Relaxed structures: P6/mmm YCu5(10-10) on I-42m Ag2BaGeS4(110)

2 cells of YCu5(10-10) on 1 of Ag2BaGeS4(110), with [1-21-3] along [1-1-1]; the film is strained by −0.2% and −3.6% in the plane and +2.2% along its normal. The learned potential PET-MAD placed the film on the substrate, for up to three pairs of terminations. DFT then relaxed up to 6 Å on each side of the interface, with the rest of the substrate held and the rest of the film rigid, and the same atoms of each slab alone.

The interface (10 Ag, 5 Ba, 30 Cu, 5 Ge, 20 S and 6 Y atoms), relaxed in r2SCAN+rVV10:
76
Lattice="6.2618 0 0 -1.15 6.1553 0 0 0 50.4" pbc="T T F"
S 1.585 2.249 6.954
Ag 2.999 0.346 7.102
S 4.756 2.795 8.784
Ge 2.55 2.98 8.804
S 2.067 5.138 9.022
Ba -1.085 6.091 8.96
S 1.737 2.072 10.684
Ag 5.381 2.728 11.229
Ag 3.392 0.324 11.371
S 4.325 5.157 11.884
Ge 0 0 13.695
S 5.654 2.131 13.695
Ba 2.556 3.078 13.695
S 1.056 5.949 13.695
S 4.313 5.193 15.524
Ag 3.131 0 16.103
Ag -0.575 3.078 16.103
S 1.757 2.115 16.683
Ba 0 0 18.512
S 4.762 2.871 18.512
Ge 2.556 3.078 18.512
S 1.948 5.209 18.512
S 1.757 2.115 20.341
Ag 3.131 0 20.92
Ag -0.575 3.078 20.92
S 4.313 5.193 21.5
Ge 0 0 23.329
S 5.654 2.131 23.329
Ba 2.556 3.078 23.329
S 1.056 5.949 23.329
S 4.314 5.194 25.184
Ag 1.772 5.927 25.672
Ag -0.237 3.512 25.78
S 1.722 2.108 26.36
S 1.711 5.263 28.034
Ba 6.004 0.238 28.242
Ge 2.457 3.153 28.203
S 4.625 3.196 28.679
S 1.529 2.302 30.11
Ag 2.191 5.481 30.454
Y 4.037 3.312 31.574
Cu 0.834 3.647 31.871
Cu 4.779 0.481 32.06
Y 1.357 0.518 32.164
Cu 2.304 5.043 33.308
Cu 5.813 2.152 33.443
Cu 3.654 1.252 34.119
Cu 1.828 2.798 34.082
Cu 0.021 4.41 34.078
Cu 4.408 5.942 34.247
Cu 4.053 3.595 34.696
Cu 1.497 0.525 34.964
Cu 2.793 2.08 36.318
Y 5.869 2.054 36.334
Cu -0.924 5.084 36.329
Y 2.209 5.087 36.28
Cu 1.505 0.511 37.8
Cu 4.061 3.589 37.8
Cu 3.712 1.281 38.516
Cu 1.858 2.82 38.513
Cu 0.006 4.358 38.516
Cu 4.414 5.897 38.513
Cu -0.346 2.05 39.195
Cu 2.209 5.128 39.195
Y 1.508 0.511 40.734
Cu 4.637 0.511 40.676
Cu 0.931 3.589 40.676
Y 4.064 3.589 40.734
Cu -0.346 2.047 42.3
Cu 2.209 5.125 42.3
Cu 3.69 1.296 42.789
Cu 1.884 2.796 42.784
Cu -0.016 4.374 42.789
Cu 4.439 5.874 42.784
Cu 1.505 0.509 43.487
Cu 4.061 3.587 43.487

The slab of I-42m Ag2BaGeS4(110) alone (10 Ag, 5 Ba, 5 Ge and 20 S atoms), relaxed in r2SCAN+rVV10:
40
Lattice="6.2618 0 0 -1.15 6.1553 0 0 0 38.4" pbc="T T F"
S 1.585 2.249 7.644
Ag 2.999 0.346 7.793
S 4.756 2.795 9.475
Ge 2.55 2.98 9.494
S 2.067 5.138 9.713
Ba -1.085 6.091 9.65
S 1.737 2.072 11.374
Ag 5.381 2.728 11.919
Ag 3.392 0.324 12.061
S 4.325 5.157 12.575
Ge 0 0 14.385
S 5.654 2.131 14.385
Ba 2.556 3.078 14.385
S 1.056 5.949 14.385
S 4.313 5.193 16.214
Ag 3.131 0 16.793
Ag -0.575 3.078 16.793
S 1.757 2.115 17.373
Ba 0 0 19.202
S 4.762 2.871 19.202
Ge 2.556 3.078 19.202
S 1.948 5.209 19.202
S 1.757 2.115 21.031
Ag 3.131 0 21.611
Ag -0.575 3.078 21.611
S 4.313 5.193 22.19
Ge 0 0 24.019
S 5.654 2.131 24.019
Ba 2.556 3.078 24.019
S 1.056 5.949 24.019
S 4.332 5.155 25.832
Ag 3.392 0.302 26.347
Ag 5.386 2.722 26.492
S 1.749 2.061 27.032
S 2.08 5.131 28.693
Ba -1.071 6.084 28.759
S 4.77 2.787 28.93
Ge 2.562 2.971 28.91
Ag 3.014 0.342 30.611
S 1.594 2.243 30.756

The strained slab of P6/mmm YCu5(10-10) alone (30 Cu and 6 Y atoms), relaxed in r2SCAN+rVV10:
36
Lattice="6.2618 0 0 -1.15 6.1553 0 0 0 25.6" pbc="T T F"
Y 1.515 0.487 7.038
Y 4.071 3.565 7.038
Cu 4.645 0.489 7.083
Cu 0.939 3.567 7.083
Cu -0.338 2.027 8.497
Cu 2.218 5.104 8.497
Cu 3.711 1.265 9.206
Cu 1.875 2.789 9.206
Cu 0.005 4.343 9.206
Cu 4.431 5.867 9.206
Cu 1.514 0.489 9.911
Cu 4.07 3.566 9.911
Y -0.338 2.029 11.391
Cu 2.793 2.027 11.4
Cu -0.913 5.105 11.4
Y 2.218 5.106 11.391
Cu 1.513 0.489 12.872
Cu 4.069 3.566 12.872
Cu 3.72 1.258 13.588
Cu 1.866 2.797 13.585
Cu 0.014 4.335 13.588
Cu 4.422 5.875 13.585
Cu -0.338 2.027 14.267
Cu 2.218 5.105 14.267
Cu 4.645 0.488 15.748
Cu 0.94 3.566 15.748
Y 1.516 0.488 15.805
Y 4.072 3.566 15.805
Cu -0.338 2.025 17.372
Cu 2.218 5.102 17.372
Cu 3.698 1.274 17.861
Cu 1.892 2.774 17.856
Cu -0.008 4.351 17.861
Cu 4.448 5.851 17.856
Cu 1.514 0.487 18.559
Cu 4.07 3.564 18.559

The interface (10 Ag, 5 Ba, 30 Cu, 5 Ge, 20 S and 6 Y atoms), relaxed in r2SCAN+rVV10:
76
Lattice="6.2618 0 0 -1.15 6.1553 0 0 0 50.4" pbc="T T F"
S 1.585 2.249 7.285
Ag 2.999 0.346 7.433
S 4.756 2.795 9.115
Ge 2.55 2.98 9.134
Ba -1.085 6.091 9.291
S 2.067 5.138 9.353
S 1.737 2.072 11.015
Ag 5.381 2.728 11.559
Ag 3.392 0.324 11.702
S 4.325 5.157 12.215
Ge 0 0 14.025
S 5.654 2.131 14.025
Ba 2.556 3.078 14.025
S 1.056 5.949 14.025
S 4.313 5.193 15.855
Ag 3.131 0 16.434
Ag -0.575 3.078 16.434
S 1.757 2.115 17.014
Ba 0 0 18.843
S 4.762 2.871 18.843
Ge 2.556 3.078 18.843
S 1.948 5.209 18.843
S 1.757 2.115 20.672
Ag 3.131 0 21.251
Ag -0.575 3.078 21.251
S 4.313 5.193 21.831
Ge 0 0 23.66
S 5.654 2.131 23.66
Ba 2.556 3.078 23.66
S 1.056 5.949 23.66
S 4.335 5.17 25.494
Ag 3.298 0.222 25.965
Ag 5.528 2.973 26.237
S 1.706 2.11 26.59
S 1.936 5.271 28.318
Ge 2.465 3.102 28.419
Ba 5.093 6.148 28.476
S 4.644 2.904 28.771
S 1.273 2.322 30.161
Ag 2.641 5.267 30.692
Cu 4.654 3.463 31.26
Cu 1.83 0.596 31.546
Cu 2.375 2.933 32.21
Cu 4.764 5.809 32.245
Cu 4.089 1.282 32.335
Cu 0.422 4.455 32.311
Cu 0.067 2.063 32.755
Cu 2.593 5.177 33.166
Y 4.496 3.535 34.315
Y 1.858 0.536 34.425
Cu 1.331 3.514 34.421
Cu 5.126 0.546 34.455
Cu 2.647 5.119 35.841
Cu 0.072 2.064 35.95
Cu 4.151 1.271 36.615
Cu 2.298 2.809 36.617
Cu 0.445 4.348 36.615
Cu 4.854 5.887 36.617
Cu 1.945 0.501 37.331
Cu 4.501 3.579 37.331
Y 0.098 2.048 38.801
Cu 3.227 2.039 38.792
Cu -0.479 5.116 38.792
Y 2.654 5.126 38.801
Cu 1.943 0.501 40.285
Cu 4.499 3.578 40.285
Cu 4.144 1.274 40.989
Cu 2.3 2.806 40.98
Cu 0.439 4.352 40.989
Cu 4.856 5.884 40.98
Cu 0.094 2.036 41.685
Cu 2.65 5.114 41.685
Cu 5.079 0.499 43.108
Cu 1.373 3.577 43.108
Y 1.95 0.5 43.155
Y 4.506 3.577 43.155

The strained slab of P6/mmm YCu5(10-10) alone (30 Cu and 6 Y atoms), relaxed in r2SCAN+rVV10:
36
Lattice="6.2618 0 0 -1.15 6.1553 0 0 0 25.6" pbc="T T F"
Cu 1.947 0.51 7.066
Cu 4.503 3.587 7.067
Cu 4.13 1.296 7.736
Cu 2.32 2.8 7.737
Cu 0.424 4.375 7.736
Cu 4.876 5.878 7.737
Cu 0.094 2.049 8.202
Cu 2.65 5.126 8.204
Y 1.947 0.513 9.801
Cu 5.077 0.511 9.842
Cu 1.371 3.588 9.842
Y 4.504 3.59 9.802
Cu 0.092 2.049 11.32
Cu 2.648 5.127 11.319
Cu 4.149 1.281 12.017
Cu 2.296 2.819 12.019
Cu 0.443 4.358 12.017
Cu 4.852 5.897 12.019
Cu 1.943 0.511 12.733
Cu 4.499 3.588 12.733
Cu 3.225 2.048 14.194
Y 0.096 2.058 14.203
Cu -0.481 5.126 14.194
Y 2.652 5.136 14.203
Cu 1.942 0.51 15.687
Cu 4.498 3.588 15.687
Cu 4.143 1.284 16.391
Cu 2.298 2.816 16.381
Cu 0.437 4.362 16.391
Cu 4.854 5.894 16.381
Cu 0.093 2.046 17.087
Cu 2.648 5.124 17.087
Cu 5.077 0.509 18.51
Cu 1.372 3.587 18.51
Y 1.948 0.509 18.557
Y 4.504 3.587 18.557
